Relaxed structures: Li2MgZnAs2

In Li2MgZnAs2, a fraction x of the Zn atoms was replaced by Cd. Every composition used one cell of 12 atoms with 2 of these sites, and the atoms and the lattice relaxed.

Li4Mg2ZnCdAs4 (I-42m), relaxed in PBEsol (our DFT code):
{"group": "I-42m", "cell": {"a": 6.102, "c": 12.2}, "sites": [["As", "8i", 0.239, 0.239, 0.3762], ["Cd", "2a", 0, 0, 0], ["Li", "4c", 0, 0.5, 0], ["Li", "4e", 0, 0, 0.2458], ["Mg", "4d", 0, 0.5, 0.25], ["Zn", "2b", 0, 0, 0.5]]}

Li4Mg2ZnCdAs4 (I-42m), relaxed in r2SCAN (our DFT code):
{"group": "I-42m", "cell": {"a": 6.131, "c": 12.248}, "sites": [["As", "8i", 0.2392, 0.2392, 0.3754], ["Cd", "2a", 0, 0, 0], ["Li", "4c", 0, 0.5, 0], ["Li", "4e", 0, 0, 0.2469], ["Mg", "4d", 0, 0.5, 0.25], ["Zn", "2b", 0, 0, 0.5]]}

Li4Mg2ZnCdAs4 (I-42m), relaxed in LDA (GPAW):
{"group": "I-42m", "cell": {"a": 6.032, "c": 12.062}, "sites": [["As", "8i", 0.2388, 0.2388, 0.3764], ["Cd", "2a", 0, 0, 0], ["Li", "4c", 0, 0.5, 0], ["Li", "4e", 0, 0, 0.2452], ["Mg", "4d", 0, 0.5, 0.25], ["Zn", "2b", 0, 0, 0.5]]}

Li4Mg2ZnCdAs4 (I-42m), relaxed in SCAN (GPAW):
{"group": "I-42m", "cell": {"a": 6.122, "c": 12.231}, "sites": [["As", "8i", 0.2391, 0.2391, 0.3757], ["Cd", "2a", 0, 0, 0], ["Li", "4c", 0, 0.5, 0], ["Li", "4e", 0, 0, 0.2462], ["Mg", "4d", 0, 0.5, 0.25], ["Zn", "2b", 0, 0, 0.5]]}

Li2MgCdAs2 (P-4m2), relaxed in HSE06 (our DFT code):
{"group": "P-4m2", "cell": {"a": 4.402, "c": 6.214}, "sites": [["As", "2g", 0, 0.5, 0.7579], ["Cd", "1d", 0, 0, 0.5], ["Li", "1a", 0, 0, 0], ["Li", "1c", 0.5, 0.5, 0.5], ["Mg", "1b", 0.5, 0.5, 0]]}

Li2MgCdAs2 (P-4m2), relaxed in SCAN (GPAW):
{"group": "P-4m2", "cell": {"a": 4.394, "c": 6.201}, "sites": [["As", "2g", 0, 0.5, 0.7576], ["Cd", "1d", 0, 0, 0.5], ["Li", "1a", 0, 0, 0], ["Li", "1c", 0.5, 0.5, 0.5], ["Mg", "1b", 0.5, 0.5, 0]]}
